Relaxed structures from a DFT study of the ligand transfer F* + SiHCl(CH3)2 → Cl* + SiHF(CH3)2, which hands Cl to a top Y atom (originally bonded to 8 F) on YF3(010)

They can include metastable forms and reference structures, such as a clean host or a free molecule. Learned potentials proposed many of the starting structures, and made any amorphous part.

A slab (108 F and 36 Y atoms), relaxed in r2SCAN+rVV10 with the first 36 atoms held:
144
Lattice="13.0249 0 0 4.3416 12.7437 0 0 0 27.5" pbc="T T F"
F 1.567 1.014 6
F 5.909 1.014 6
F 10.25 1.014 6
F 4.946 4.2 6
F 9.287 4.2 6
F 13.629 4.2 6
F 5.909 7.386 6
F 10.25 7.386 6
F 14.592 7.386 6
F 4.946 10.572 6
F 9.287 10.572 6
F 13.629 10.572 6
F 3.89 0.137 7.216
F 8.231 0.137 7.216
F 12.573 0.137 7.216
F 2.623 3.323 7.216
F 6.965 3.323 7.216
F 11.306 3.323 7.216
F 3.889 6.509 7.216
F 8.231 6.509 7.216
F 12.573 6.509 7.216
F 6.965 9.695 7.216
F 11.306 9.695 7.216
F 15.648 9.695 7.216
Y 4.694 2.387 7.258
Y 9.035 2.386 7.258
Y 13.377 2.387 7.258
Y 6.161 5.572 7.258
Y 10.502 5.572 7.258
Y 14.844 5.572 7.258
Y 4.694 8.758 7.258
Y 9.035 8.758 7.258
Y 13.377 8.758 7.258
Y 6.161 11.944 7.258
Y 10.502 11.944 7.258
Y 14.844 11.944 7.258
F 1.62 1.057 8.571
F 5.961 1.058 8.571
F 10.303 1.057 8.571
F 4.893 4.243 8.572
F 9.234 4.244 8.572
F 13.576 4.243 8.571
F 5.961 7.429 8.572
F 10.303 7.429 8.571
F 14.645 7.429 8.571
F 4.893 10.615 8.571
F 9.235 10.615 8.572
F 13.576 10.615 8.571
F 3.821 2.141 9.391
F 8.162 2.142 9.391
F 12.503 2.141 9.391
F 2.692 5.328 9.391
F 7.034 5.328 9.391
F 11.376 5.327 9.391
F 3.82 8.514 9.391
F 8.162 8.513 9.391
F 12.503 8.513 9.391
F 7.034 11.699 9.391
F 11.376 11.699 9.391
F 15.717 11.699 9.391
Y 2.461 0.832 10.685
Y 6.803 0.832 10.685
Y 11.144 0.833 10.685
F 1.795 3.046 10.685
F 6.136 3.046 10.685
F 10.477 3.046 10.685
Y 4.05 4.018 10.685
Y 8.392 4.018 10.685
Y 12.734 4.018 10.685
F 4.718 6.232 10.685
F 9.06 6.232 10.685
F 13.402 6.232 10.685
Y 2.462 7.204 10.685
Y 6.803 7.204 10.685
Y 11.145 7.204 10.685
F 6.136 9.418 10.685
F 10.478 9.418 10.685
F 14.819 9.418 10.685
Y 4.051 10.391 10.685
Y 8.392 10.39 10.685
Y 12.734 10.39 10.685
F 4.719 12.604 10.685
F 9.061 12.604 10.685
F 13.401 12.604 10.685
F 3.821 2.141 11.979
F 8.162 2.142 11.979
F 12.503 2.141 11.979
F 2.692 5.327 11.979
F 7.034 5.328 11.98
F 11.376 5.328 11.979
F 3.82 8.514 11.979
F 8.162 8.513 11.979
F 12.504 8.513 11.98
F 7.034 11.699 11.979
F 11.376 11.699 11.979
F 15.717 11.7 11.979
F 1.619 1.057 12.799
F 5.961 1.057 12.799
F 10.302 1.058 12.799
F 4.893 4.243 12.799
F 9.235 4.243 12.799
F 13.576 4.243 12.799
F 5.961 7.43 12.799
F 10.303 7.429 12.799
F 14.645 7.429 12.798
F 4.893 10.616 12.799
F 9.235 10.615 12.799
F 13.576 10.615 12.799
Y 4.694 2.386 14.113
Y 9.034 2.387 14.112
Y 13.376 2.386 14.113
Y 6.159 5.573 14.112
Y 10.503 5.573 14.112
Y 14.844 5.572 14.113
Y 4.694 8.759 14.112
Y 9.034 8.757 14.112
Y 13.378 8.758 14.112
Y 6.161 11.945 14.113
Y 10.503 11.943 14.113
Y 14.843 11.945 14.113
F 3.889 0.137 14.154
F 8.232 0.136 14.154
F 12.572 0.139 14.155
F 2.624 3.323 14.154
F 6.964 3.322 14.154
F 11.306 3.323 14.154
F 3.891 6.508 14.153
F 8.23 6.51 14.154
F 12.574 6.509 14.154
F 6.964 9.695 14.154
F 11.308 9.695 14.154
F 15.647 9.694 14.154
F 1.567 1.015 15.37
F 5.908 1.013 15.371
F 10.249 1.015 15.371
F 4.946 4.2 15.371
F 9.287 4.2 15.371
F 13.629 4.2 15.37
F 5.908 7.387 15.37
F 10.25 7.386 15.37
F 14.593 7.386 15.37
F 4.945 10.574 15.37
F 9.287 10.571 15.37
F 13.63 10.572 15.371

A slab (2 C, 1 Cl, 108 F, 7 H, 1 Si and 36 Y atoms), relaxed in r2SCAN+rVV10 with the first 36 atoms held:
155
Lattice="13.0249 0 0 4.3416 12.7437 0 0 0 27.5" pbc="T T F"
F 1.567 1.014 6
F 5.909 1.014 6
F 10.25 1.014 6
F 4.946 4.2 6
F 9.287 4.2 6
F 13.629 4.2 6
F 5.909 7.386 6
F 10.25 7.386 6
F 14.592 7.386 6
F 4.946 10.572 6
F 9.287 10.572 6
F 13.629 10.572 6
F 3.89 0.137 7.216
F 8.231 0.137 7.216
F 12.573 0.137 7.216
F 2.623 3.323 7.216
F 6.965 3.323 7.216
F 11.306 3.323 7.216
F 3.889 6.509 7.216
F 8.231 6.509 7.216
F 12.573 6.509 7.216
F 6.965 9.695 7.216
F 11.306 9.695 7.216
F 15.648 9.695 7.216
Y 4.694 2.387 7.258
Y 9.035 2.386 7.258
Y 13.377 2.387 7.258
Y 6.161 5.572 7.258
Y 10.502 5.572 7.258
Y 14.844 5.572 7.258
Y 4.694 8.758 7.258
Y 9.035 8.758 7.258
Y 13.377 8.758 7.258
Y 6.161 11.944 7.258
Y 10.502 11.944 7.258
Y 14.844 11.944 7.258
F 1.618 1.058 8.571
F 5.964 1.058 8.57
F 10.303 1.057 8.572
F 4.894 4.243 8.571
F 9.237 4.243 8.573
F 13.575 4.244 8.573
F 5.959 7.427 8.571
F 10.302 7.427 8.576
F 14.644 7.43 8.571
F 4.892 10.615 8.571
F 9.235 10.616 8.569
F 13.577 10.612 8.574
F 3.819 2.141 9.385
F 8.166 2.144 9.393
F 12.504 2.143 9.394
F 2.694 5.329 9.388
F 7.037 5.325 9.39
F 11.374 5.328 9.399
F 3.82 8.513 9.39
F 8.157 8.515 9.383
F 12.502 8.51 9.397
F 7.032 11.701 9.386
F 11.377 11.696 9.39
F 15.717 11.7 9.39
Y 2.461 0.834 10.682
Y 6.808 0.831 10.68
Y 11.145 0.833 10.685
F 1.794 3.046 10.687
F 6.138 3.044 10.683
F 10.479 3.047 10.687
Y 4.053 4.015 10.68
Y 8.401 4.022 10.693
Y 12.73 4.022 10.691
F 4.719 6.232 10.685
F 9.059 6.235 10.689
F 13.403 6.232 10.689
Y 2.46 7.206 10.684
Y 6.802 7.201 10.678
Y 11.144 7.198 10.703
F 6.134 9.418 10.683
F 10.474 9.414 10.692
F 14.821 9.419 10.687
Y 4.049 10.391 10.683
Y 8.39 10.394 10.672
Y 12.734 10.383 10.692
F 4.715 12.606 10.685
F 9.06 12.604 10.677
F 13.403 12.602 10.688
F 3.83 2.133 11.967
F 8.166 2.143 11.978
F 12.498 2.145 11.985
F 2.693 5.325 11.968
F 7.035 5.324 11.976
F 11.381 5.326 12.001
F 3.822 8.513 11.977
F 8.165 8.514 11.96
F 12.503 8.51 11.989
F 7.027 11.699 11.971
F 11.378 11.696 11.975
F 15.713 11.699 11.977
F 1.617 1.056 12.795
F 5.967 1.051 12.793
F 10.308 1.062 12.802
F 4.893 4.242 12.791
F 9.252 4.245 12.817
F 13.578 4.24 12.801
F 5.972 7.435 12.795
F 10.303 7.416 12.822
F 14.651 7.43 12.804
F 4.884 10.618 12.798
F 9.224 10.63 12.785
F 13.576 10.607 12.81
F 3.888 0.137 14.148
F 8.231 0.132 14.15
Y 4.704 2.382 14.102
Y 9.031 2.385 14.111
Y 13.381 2.384 14.111
F 2.646 3.306 14.117
F 6.952 3.31 14.14
Y 6.161 5.57 14.105
Y 14.868 5.56 14.093
F 3.91 6.498 14.133
F 8.217 6.497 14.147
Y 13.376 8.75 14.139
Y 4.691 8.757 14.105
Y 9.01 8.771 14.074
F 6.95 9.7 14.139
F 11.304 9.71 14.139
Y 6.157 11.946 14.105
Y 10.504 11.939 14.103
Y 14.842 11.943 14.109
F 12.573 0.134 14.157
F 11.317 3.333 14.201
Y 10.507 5.574 14.184
F 12.579 6.523 14.154
F 15.649 9.69 14.166
F 1.568 1.01 15.372
F 5.91 1.003 15.371
F 10.244 1.009 15.374
F 4.946 4.198 15.369
F 9.238 4.182 15.378
F 13.711 4.169 15.367
F 5.903 7.389 15.372
F 10.145 7.447 15.384
F 14.648 7.354 15.374
F 4.949 10.569 15.373
F 9.278 10.569 15.365
F 13.644 10.581 15.391
H 12.326 8.294 16.303
Cl 11.674 5.576 17.117
Si 12.09 7.573 17.58
H 9.724 8.174 17.851
H 14.464 7.136 18.02
C 10.629 8.306 18.442
C 13.646 7.593 18.578
H 10.787 9.377 18.597
H 13.924 8.625 18.805
H 10.483 7.837 19.417
H 13.519 7.056 19.52

A slab (2 C, 1 Cl, 108 F, 7 H, 1 Si and 36 Y atoms), relaxed in r2SCAN+rVV10 with the first 36 atoms held:
155
Lattice="13.0249 0 0 4.3416 12.7437 0 0 0 27.5" pbc="T T F"
F 1.567 1.014 6
F 5.909 1.014 6
F 10.25 1.014 6
F 4.946 4.2 6
F 9.287 4.2 6
F 13.629 4.2 6
F 5.909 7.386 6
F 10.25 7.386 6
F 14.592 7.386 6
F 4.946 10.572 6
F 9.287 10.572 6
F 13.629 10.572 6
F 3.89 0.137 7.216
F 8.231 0.137 7.216
F 12.573 0.137 7.216
F 2.623 3.323 7.216
F 6.965 3.323 7.216
F 11.306 3.323 7.216
F 3.889 6.509 7.216
F 8.231 6.509 7.216
F 12.573 6.509 7.216
F 6.965 9.695 7.216
F 11.306 9.695 7.216
F 15.648 9.695 7.216
Y 4.694 2.387 7.258
Y 9.035 2.386 7.258
Y 13.377 2.387 7.258
Y 6.161 5.572 7.258
Y 10.502 5.572 7.258
Y 14.844 5.572 7.258
Y 4.694 8.758 7.258
Y 9.035 8.758 7.258
Y 13.377 8.758 7.258
Y 6.161 11.944 7.258
Y 10.502 11.944 7.258
Y 14.844 11.944 7.258
F 1.62 1.057 8.571
F 5.961 1.057 8.571
F 10.302 1.057 8.571
F 4.893 4.244 8.571
F 9.234 4.243 8.572
F 13.577 4.244 8.571
F 5.961 7.429 8.573
F 10.302 7.43 8.572
F 14.644 7.429 8.571
F 4.893 10.615 8.571
F 9.236 10.613 8.574
F 13.576 10.614 8.572
F 3.822 2.141 9.391
F 8.161 2.142 9.391
F 12.503 2.141 9.388
F 2.693 5.329 9.39
F 7.033 5.328 9.393
F 11.376 5.329 9.39
F 3.819 8.514 9.389
F 8.161 8.513 9.394
F 12.504 8.512 9.393
F 7.035 11.697 9.392
F 11.376 11.7 9.391
F 15.717 11.7 9.389
Y 2.463 0.83 10.684
Y 6.802 0.832 10.684
Y 11.143 0.833 10.683
F 1.795 3.044 10.681
F 6.136 3.048 10.686
F 10.477 3.046 10.685
Y 4.05 4.018 10.684
Y 8.391 4.018 10.684
Y 12.735 4.017 10.681
F 4.719 6.233 10.691
F 9.06 6.229 10.685
F 13.402 6.232 10.687
Y 2.46 7.205 10.684
Y 6.805 7.206 10.689
Y 11.14 7.206 10.688
F 6.134 9.418 10.691
F 10.479 9.419 10.685
F 14.818 9.419 10.686
Y 4.05 10.393 10.681
Y 8.394 10.385 10.695
Y 12.733 10.389 10.686
F 4.718 12.604 10.683
F 9.06 12.603 10.689
F 13.401 12.604 10.685
F 3.818 2.143 11.979
F 8.162 2.142 11.979
F 12.505 2.137 11.975
F 2.687 5.325 11.974
F 7.035 5.329 11.982
F 11.375 5.323 11.973
F 3.824 8.516 11.974
F 8.163 8.508 11.987
F 12.498 8.514 11.984
F 7.032 11.699 11.979
F 11.375 11.7 11.978
F 15.711 11.7 11.975
F 1.619 1.055 12.798
F 5.963 1.065 12.797
F 10.303 1.058 12.798
F 4.893 4.241 12.801
F 9.232 4.242 12.801
F 13.576 4.236 12.795
F 5.964 7.427 12.811
F 10.295 7.422 12.804
F 14.649 7.439 12.797
F 4.879 10.628 12.799
F 9.235 10.611 12.805
F 13.572 10.613 12.802
F 3.886 0.152 14.146
Y 4.691 2.387 14.112
Y 9.035 2.384 14.11
Y 13.378 2.381 14.11
F 11.31 3.313 14.144
Y 6.157 5.57 14.11
Y 10.519 5.562 14.101
Y 14.838 5.573 14.105
F 3.88 6.503 14.134
F 12.591 6.497 14.133
Y 4.685 8.764 14.097
Y 13.371 8.757 14.117
F 6.949 9.7 14.121
Y 6.165 11.94 14.109
Y 10.503 11.948 14.108
Y 14.842 11.945 14.11
F 8.234 0.139 14.152
F 12.572 0.133 14.158
F 2.623 3.323 14.157
F 6.969 3.331 14.161
F 8.222 6.498 14.183
Y 9.035 8.756 14.152
F 11.303 9.694 14.172
F 15.648 9.699 14.154
F 1.567 1.008 15.373
F 5.91 1.021 15.368
F 10.25 1.014 15.372
F 4.948 4.204 15.38
F 9.31 4.191 15.377
F 13.625 4.197 15.367
F 5.84 7.375 15.398
F 10.299 7.351 15.363
F 14.591 7.386 15.37
F 4.958 10.561 15.382
F 9.282 10.615 15.367
F 13.633 10.573 15.373
H 7.99 8.477 16.206
H 8.379 5.656 16.99
H 6.647 5.834 17.375
C 7.659 6.143 17.65
Si 7.809 7.988 17.598
H 5.444 8.557 17.891
H 6.467 9.969 18.193
C 6.379 8.892 18.345
Cl 9.548 8.553 18.555
H 7.85 5.786 18.664
H 6.331 8.703 19.419

A slab (2 C, 1 Cl, 108 F, 7 H, 1 Si and 36 Y atoms), relaxed in r2SCAN+rVV10 with the first 36 atoms held:
155
Lattice="13.0249 0 0 4.3416 12.7437 0 0 0 27.5" pbc="T T F"
F 1.567 1.014 6
F 5.909 1.014 6
F 10.25 1.014 6
F 4.946 4.2 6
F 9.287 4.2 6
F 13.629 4.2 6
F 5.909 7.386 6
F 10.25 7.386 6
F 14.592 7.386 6
F 4.946 10.572 6
F 9.287 10.572 6
F 13.629 10.572 6
F 3.89 0.137 7.216
F 8.231 0.137 7.216
F 12.573 0.137 7.216
F 2.623 3.323 7.216
F 6.965 3.323 7.216
F 11.306 3.323 7.216
F 3.889 6.509 7.216
F 8.231 6.509 7.216
F 12.573 6.509 7.216
F 6.965 9.695 7.216
F 11.306 9.695 7.216
F 15.648 9.695 7.216
Y 4.694 2.387 7.258
Y 9.035 2.386 7.258
Y 13.377 2.387 7.258
Y 6.161 5.572 7.258
Y 10.502 5.572 7.258
Y 14.844 5.572 7.258
Y 4.694 8.758 7.258
Y 9.035 8.758 7.258
Y 13.377 8.758 7.258
Y 6.161 11.944 7.258
Y 10.502 11.944 7.258
Y 14.844 11.944 7.258
F 1.621 1.057 8.571
F 5.961 1.058 8.571
F 10.302 1.057 8.571
F 4.893 4.243 8.571
F 9.233 4.243 8.571
F 13.577 4.244 8.571
F 5.962 7.429 8.573
F 10.302 7.43 8.572
F 14.643 7.428 8.571
F 4.893 10.615 8.571
F 9.235 10.614 8.574
F 13.576 10.614 8.572
F 3.822 2.141 9.391
F 8.162 2.142 9.39
F 12.503 2.141 9.388
F 2.694 5.328 9.389
F 7.032 5.328 9.394
F 11.375 5.327 9.389
F 3.818 8.513 9.388
F 8.163 8.514 9.396
F 12.503 8.512 9.392
F 7.035 11.698 9.393
F 11.376 11.7 9.39
F 15.717 11.699 9.388
Y 2.464 0.831 10.683
Y 6.804 0.833 10.682
Y 11.145 0.831 10.683
F 1.794 3.044 10.68
F 6.137 3.049 10.686
F 10.476 3.045 10.684
Y 4.051 4.019 10.684
Y 8.391 4.019 10.685
Y 12.734 4.016 10.682
F 4.719 6.233 10.69
F 9.057 6.232 10.682
F 13.4 6.231 10.687
Y 2.461 7.203 10.683
Y 6.807 7.206 10.69
Y 11.142 7.203 10.687
F 6.134 9.418 10.687
F 10.479 9.42 10.687
F 14.819 9.419 10.685
Y 4.049 10.391 10.68
Y 8.394 10.386 10.695
Y 12.732 10.388 10.685
F 4.717 12.604 10.684
F 9.059 12.605 10.689
F 13.4 12.604 10.684
F 3.818 2.146 11.979
F 8.162 2.142 11.979
F 12.505 2.137 11.976
F 2.687 5.324 11.974
F 7.037 5.332 11.986
F 11.374 5.321 11.973
F 3.825 8.511 11.971
F 8.157 8.515 11.992
F 12.5 8.512 11.982
F 7.031 11.699 11.98
F 11.372 11.702 11.975
F 15.713 11.697 11.976
F 1.621 1.055 12.8
F 5.962 1.066 12.795
F 10.303 1.056 12.797
F 4.895 4.246 12.801
F 9.232 4.243 12.799
F 13.577 4.233 12.794
F 5.965 7.43 12.812
F 10.293 7.421 12.795
F 14.65 7.437 12.796
F 4.886 10.617 12.796
F 9.231 10.615 12.809
F 13.569 10.614 12.799
Y 4.693 2.39 14.111
Y 9.038 2.387 14.111
Y 13.378 2.381 14.111
F 11.307 3.313 14.147
Y 6.16 5.575 14.117
Y 10.516 5.564 14.104
Y 14.836 5.572 14.105
F 3.879 6.504 14.138
F 12.597 6.489 14.125
Y 4.678 8.756 14.098
Y 9.044 8.758 14.15
Y 13.368 8.755 14.115
F 15.64 9.69 14.143
Y 6.16 11.94 14.108
Y 14.842 11.942 14.108
Y 10.507 11.954 14.103
F 3.884 0.149 14.153
F 8.234 0.141 14.151
F 12.572 0.133 14.151
F 2.622 3.32 14.158
F 6.967 3.329 14.158
F 8.23 6.507 14.187
F 6.955 9.711 14.158
F 11.304 9.7 14.159
F 10.332 7.367 15.343
F 1.562 1.003 15.377
F 5.907 1.021 15.37
F 10.252 1.012 15.37
F 4.946 4.205 15.376
F 9.298 4.195 15.374
F 13.625 4.194 15.368
F 5.85 7.381 15.397
F 14.589 7.385 15.371
F 4.917 10.565 15.369
F 9.3 10.618 15.375
F 13.635 10.571 15.369
H 8.117 8.374 16.26
H 7.762 11.171 17.333
H 6.17 10.376 17.363
Si 7.989 8.761 17.693
C 7.158 10.407 17.827
H 6.102 7.266 18.122
H 7.639 6.434 18.401
Cl 9.914 8.897 18.413
C 7.105 7.375 18.54
H 7.039 10.691 18.875
H 7.02 7.564 19.611

A slab (1 Cl, 107 F and 36 Y atoms), relaxed in r2SCAN+rVV10 with the first 36 atoms held:
144
Lattice="13.0249 0 0 4.3416 12.7437 0 0 0 27.5" pbc="T T F"
F 1.567 1.014 6
F 5.909 1.014 6
F 10.25 1.014 6
F 4.946 4.2 6
F 9.287 4.2 6
F 13.629 4.2 6
F 5.909 7.386 6
F 10.25 7.386 6
F 14.592 7.386 6
F 4.946 10.572 6
F 9.287 10.572 6
F 13.629 10.572 6
F 3.89 0.137 7.216
F 8.231 0.137 7.216
F 12.573 0.137 7.216
F 2.623 3.323 7.216
F 6.965 3.323 7.216
F 11.306 3.323 7.216
F 3.889 6.509 7.216
F 8.231 6.509 7.216
F 12.573 6.509 7.216
F 6.965 9.695 7.216
F 11.306 9.695 7.216
F 15.648 9.695 7.216
Y 4.694 2.387 7.258
Y 9.035 2.386 7.258
Y 13.377 2.387 7.258
Y 6.161 5.572 7.258
Y 10.502 5.572 7.258
Y 14.844 5.572 7.258
Y 4.694 8.758 7.258
Y 9.035 8.758 7.258
Y 13.377 8.758 7.258
Y 6.161 11.944 7.258
Y 10.502 11.944 7.258
Y 14.844 11.944 7.258
F 1.623 1.06 8.57
F 5.962 1.058 8.569
F 10.301 1.054 8.571
F 4.895 4.247 8.572
F 9.235 4.244 8.573
F 13.577 4.244 8.57
F 5.961 7.427 8.572
F 10.3 7.428 8.576
F 14.64 7.429 8.574
F 4.896 10.612 8.572
F 9.233 10.614 8.571
F 13.574 10.613 8.573
F 3.827 2.147 9.392
F 8.16 2.142 9.387
F 12.503 2.137 9.386
F 2.692 5.334 9.395
F 7.038 5.329 9.398
F 11.378 5.33 9.389
F 3.82 8.512 9.392
F 8.159 8.511 9.388
F 12.496 8.509 9.396
F 7.032 11.702 9.384
F 11.371 11.695 9.389
F 15.72 11.696 9.388
Y 2.463 0.839 10.682
Y 6.802 0.833 10.678
Y 11.142 0.824 10.686
F 1.796 3.048 10.674
F 10.474 3.038 10.68
F 6.142 3.058 10.688
Y 4.054 4.028 10.686
Y 8.394 4.015 10.686
Y 12.735 4.009 10.678
F 4.726 6.234 10.689
F 9.067 6.233 10.699
F 13.395 6.23 10.699
Y 6.802 7.203 10.686
Y 11.14 7.199 10.697
Y 15.477 7.213 10.693
F 6.145 9.418 10.691
F 10.47 9.412 10.697
F 14.816 9.418 10.68
Y 4.053 10.39 10.685
Y 8.384 10.393 10.674
Y 12.73 10.385 10.692
F 4.718 12.603 10.683
F 9.053 12.611 10.681
F 13.4 12.597 10.68
F 8.165 2.13 11.971
F 12.5 2.129 11.973
F 3.817 2.161 11.98
F 2.691 5.339 11.981
F 7.058 5.341 11.997
F 11.357 5.301 11.963
F 3.828 8.514 11.976
F 8.186 8.501 11.973
F 12.492 8.501 11.981
F 7.019 11.703 11.967
F 11.367 11.709 11.971
F 15.713 11.686 11.975
F 10.298 1.034 12.799
F 1.623 1.061 12.795
F 5.959 1.079 12.786
F 9.232 4.222 12.805
F 13.59 4.214 12.783
F 4.901 4.27 12.801
F 5.976 7.431 12.807
F 14.653 7.461 12.812
F 4.888 10.614 12.801
F 9.199 10.642 12.78
F 13.574 10.587 12.802
F 10.333 7.41 12.884
F 12.616 6.426 14.047
F 8.219 0.125 14.147
F 12.573 0.127 14.149
F 3.888 0.164 14.138
Y 9.018 2.35 14.112
Y 4.698 2.411 14.109
Y 13.383 2.373 14.109
F 6.966 3.327 14.144
F 11.306 3.29 14.137
Y 10.543 5.49 14.107
Y 6.19 5.585 14.127
Y 14.836 5.575 14.105
Y 13.309 8.731 14.139
Y 4.682 8.757 14.117
Y 9.019 8.801 14.096
F 6.964 9.699 14.13
F 11.267 9.759 14.074
Y 6.163 11.944 14.108
Y 14.842 11.913 14.114
Y 10.482 11.969 14.098
F 2.631 3.332 14.167
F 3.884 6.525 14.169
F 8.302 6.531 14.217
F 15.653 9.7 14.183
F 9.252 10.612 15.347
F 1.569 1.007 15.37
F 5.913 1.04 15.362
F 10.24 0.984 15.369
F 4.967 4.222 15.372
F 9.295 4.155 15.365
F 13.61 4.191 15.355
F 5.927 7.397 15.367
F 14.539 7.371 15.379
F 4.964 10.568 15.373
F 13.596 10.55 15.365
Cl 10.544 7.489 15.966
